Relaxed surfaces of Sr3Sc2O6 (Cmce)

Miller indices refer to the conventional cell with roughly a = 5.7 Å, b = 20.0 Å, c = 5.7 Å. A slab's termination, or an adsorbate's site, needn't be the most stable one. Unless it was free, the lattice is the bulk crystal's, which may come from another functional.

A (010) slab (24 O, 8 Sc and 12 Sr atoms), relaxed in r2SCAN:
44
Lattice="5.7391 0 0 0 5.7574 0 0 0 33.366" pbc="T T F"
O 0 0.254 7.728
O 2.87 2.625 7.728
Sr 2.87 0.117 8.08
Sr 0 2.762 8.08
Sc 0 0.003 9.636
Sc 2.87 2.876 9.636
O 1.435 4.318 9.914
O 4.304 4.318 9.914
O 1.435 1.439 10.102
O 4.304 1.439 10.102
Sr 2.87 0.005 11.682
Sr 0 2.874 11.682
O 1.435 4.318 13.246
O 4.304 4.318 13.246
O 1.435 1.439 13.437
O 4.304 1.439 13.437
Sc 2.87 2.897 13.714
Sc 0 5.739 13.714
Sr 0 2.926 15.309
Sr 2.87 5.711 15.309
O 2.87 3.092 15.657
O 0 5.544 15.657
O 2.87 0.213 17.709
O 0 2.666 17.709
Sr 0 0.047 18.057
Sr 2.87 2.832 18.057
Sc 2.87 0.018 19.652
Sc 0 2.861 19.652
O 1.435 4.318 19.929
O 4.304 4.318 19.929
O 1.435 1.439 20.12
O 4.304 1.439 20.12
Sr 2.87 2.883 21.684
Sr 0 5.753 21.684
O 1.435 4.318 23.264
O 4.304 4.318 23.264
O 1.435 1.439 23.452
O 4.304 1.439 23.452
Sc 0 2.882 23.73
Sc 2.87 5.754 23.73
Sr 2.87 2.996 25.286
Sr 0 5.64 25.286
O 0 3.132 25.638
O 2.87 5.504 25.638

A (111) slab (36 O, 12 Sc and 18 Sr atoms), relaxed in r2SCAN:
66
Lattice="8.1293 0 0 2.0259 10.2123 0 0 0 26.7258" pbc="T T F"
O 2.024 3.228 7.671
O 6.089 3.227 7.671
Sc 4.056 3.643 7.946
Sc 8.12 3.644 7.947
O 4.055 5.404 8.748
O 8.12 5.406 8.749
Sr 4.054 7.808 8.949
Sr 8.118 7.811 8.946
O 2.02 9.425 8.969
O 6.087 9.427 8.968
Sr 2.024 1.159 9.274
Sr 6.089 1.159 9.274
O 4.056 2.602 9.639
O 8.121 2.601 9.639
Sr 2.023 4.798 10.198
Sr 6.087 4.799 10.199
O 2.028 7.107 10.836
O 6.08 7.108 10.832
Sc 2.022 9.05 11.004
Sc 6.085 9.051 11.004
O 4.053 9.425 11.043
O 8.118 9.415 11.044
O 2.024 2.399 11.622
O 6.089 2.39 11.62
Sc 8.12 2.73 11.75
Sc 4.057 2.73 11.75
O 4.06 4.639 12.193
O 8.116 4.64 12.19
Sr 4.055 7.033 12.696
Sr 8.119 7.034 12.697
O 2.021 9.065 13.092
O 6.085 9.063 13.091
Sr 2.026 0.404 13.363
Sr 6.09 0.404 13.363
O 4.057 1.956 13.634
O 8.122 1.958 13.635
Sr 2.023 3.988 14.029
Sr 6.088 3.988 14.029
O 2.017 6.382 14.532
O 6.091 6.381 14.536
Sc 2.021 8.292 14.975
Sc 6.086 8.291 14.976
O 4.054 8.622 15.104
O 8.118 8.631 15.106
O 2.024 1.596 15.682
O 6.089 1.606 15.682
Sc 4.056 1.971 15.721
Sc 8.122 1.97 15.722
O 4.049 3.914 15.89
O 8.127 3.913 15.894
Sr 4.054 6.223 16.528
Sr 8.119 6.223 16.527
O 2.021 8.42 17.087
O 6.086 8.42 17.087
Sr 4.053 9.862 17.452
Sr 8.118 9.862 17.451
O 4.057 1.596 17.757
O 8.12 1.594 17.758
Sr 2.023 3.213 17.776
Sr 6.089 3.21 17.78
O 2.022 5.617 17.978
O 6.087 5.616 17.977
Sc 2.022 7.378 18.78
Sc 6.086 7.377 18.779
O 4.054 7.794 19.055
O 8.118 7.794 19.055

A (101) slab (72 O, 24 Sc and 36 Sr atoms), relaxed in r2SCAN:
132
Lattice="8.1293 0 0 0 20.0161 0 0 0 25.8628" pbc="T T F"
O 2.048 1.906 7.667
O 6.112 1.905 7.667
O 2.048 18.111 7.667
O 6.113 18.11 7.667
Sc 0.016 2.31 7.856
Sc 4.08 2.311 7.857
Sc 0.016 17.705 7.857
Sc 4.08 17.706 7.856
O 2.049 8.268 7.954
O 6.112 8.266 7.954
Sr 0.016 10.008 7.972
Sr 4.081 10.008 7.972
O 6.114 11.748 7.954
O 2.047 11.751 7.954
Sr 0.016 6.516 8.236
Sr 4.081 6.518 8.233
Sr 0.016 13.498 8.233
Sr 4.081 13.501 8.236
O 0.015 4.177 8.362
O 4.081 4.179 8.364
O 0.016 15.837 8.364
O 4.08 15.839 8.362
Sr 2.048 0 9.55
Sr 6.113 0 9.55
O 0.016 1.625 9.719
O 4.08 1.624 9.719
O 0.016 18.392 9.719
O 4.081 18.391 9.719
Sr 2.048 3.74 9.88
Sr 6.113 3.74 9.88
Sr 2.049 16.276 9.88
Sr 6.112 16.276 9.88
Sc 2.048 8.095 10.039
Sc 6.114 8.095 10.039
O 0.016 8.465 9.991
O 4.081 8.455 9.993
O 0.016 11.561 9.993
O 4.081 11.551 9.991
Sc 2.049 11.921 10.039
Sc 6.112 11.921 10.039
O 2.042 6.155 10.083
O 6.119 6.155 10.087
O 2.054 13.861 10.087
O 6.107 13.861 10.083
O 2.048 1.664 11.752
O 6.113 1.667 11.752
Sc 0.016 2.01 11.773
Sc 4.081 2.011 11.772
Sc 0.016 18.005 11.772
Sc 4.081 18.006 11.773
O 2.048 18.349 11.752
O 6.113 18.352 11.752
O 0.018 3.964 11.938
O 4.079 3.965 11.936
O 0.014 16.051 11.936
O 4.083 16.052 11.938
Sr 0.016 6.392 12.06
Sr 4.081 6.393 12.061
O 2.048 8.429 12.072
O 6.114 8.431 12.072
Sr 0.016 10.008 12.128
Sr 4.081 10.008 12.128
O 2.049 11.585 12.072
O 6.113 11.587 12.072
Sr 0.016 13.623 12.061
Sr 4.081 13.624 12.06
Sr 2.048 0 13.735
Sr 6.113 0 13.735
O 0.016 1.577 13.79
O 4.081 1.579 13.79
Sr 2.048 3.615 13.802
Sr 6.113 3.616 13.803
Sr 2.048 16.4 13.803
Sr 6.113 16.401 13.802
O 0.016 18.437 13.79
O 4.08 18.439 13.79
O 2.051 6.043 13.927
O 6.111 6.044 13.925
O 2.046 13.972 13.925
O 6.115 13.973 13.927
Sc 2.049 7.997 14.09
Sc 6.113 7.998 14.09
O 0.016 8.341 14.111
O 4.081 8.344 14.111
O 0.016 11.672 14.111
O 4.081 11.675 14.111
Sc 2.048 12.018 14.09
Sc 6.113 12.019 14.09
Sc 0.015 1.913 15.823
Sc 4.081 1.913 15.824
O 0.01 3.853 15.776
O 4.087 3.853 15.779
O 0.022 16.163 15.779
O 4.075 16.163 15.776
Sc 0.017 18.103 15.824
Sc 4.08 18.103 15.823
O 6.113 1.543 15.872
O 2.048 1.553 15.87
O 2.048 18.474 15.872
O 6.113 18.463 15.87
Sr 0.016 6.268 15.983
Sr 4.081 6.268 15.983
Sr 0.017 13.749 15.983
Sr 4.08 13.748 15.983
O 2.049 8.384 16.144
O 6.113 8.383 16.144
O 2.049 11.633 16.144
O 6.113 11.633 16.144
Sr 0.016 10.008 16.313
Sr 4.081 10.008 16.313
O 2.048 5.829 17.499
O 6.114 5.831 17.501
O 2.049 14.185 17.501
O 6.113 14.187 17.499
Sr 2.048 3.49 17.629
Sr 6.113 3.493 17.627
Sr 2.048 16.524 17.627
Sr 6.113 16.526 17.629
Sr 2.048 0 17.891
Sr 6.113 0 17.891
O 0.017 1.742 17.909
O 4.08 1.74 17.909
O 0.015 18.276 17.909
O 4.082 18.274 17.909
Sc 2.049 7.697 18.006
Sc 6.113 7.698 18.007
Sc 2.049 12.318 18.007
Sc 6.113 12.319 18.006
O 0.017 8.103 18.196
O 4.081 8.102 18.196
O 0.016 11.914 18.196
O 4.081 11.913 18.196
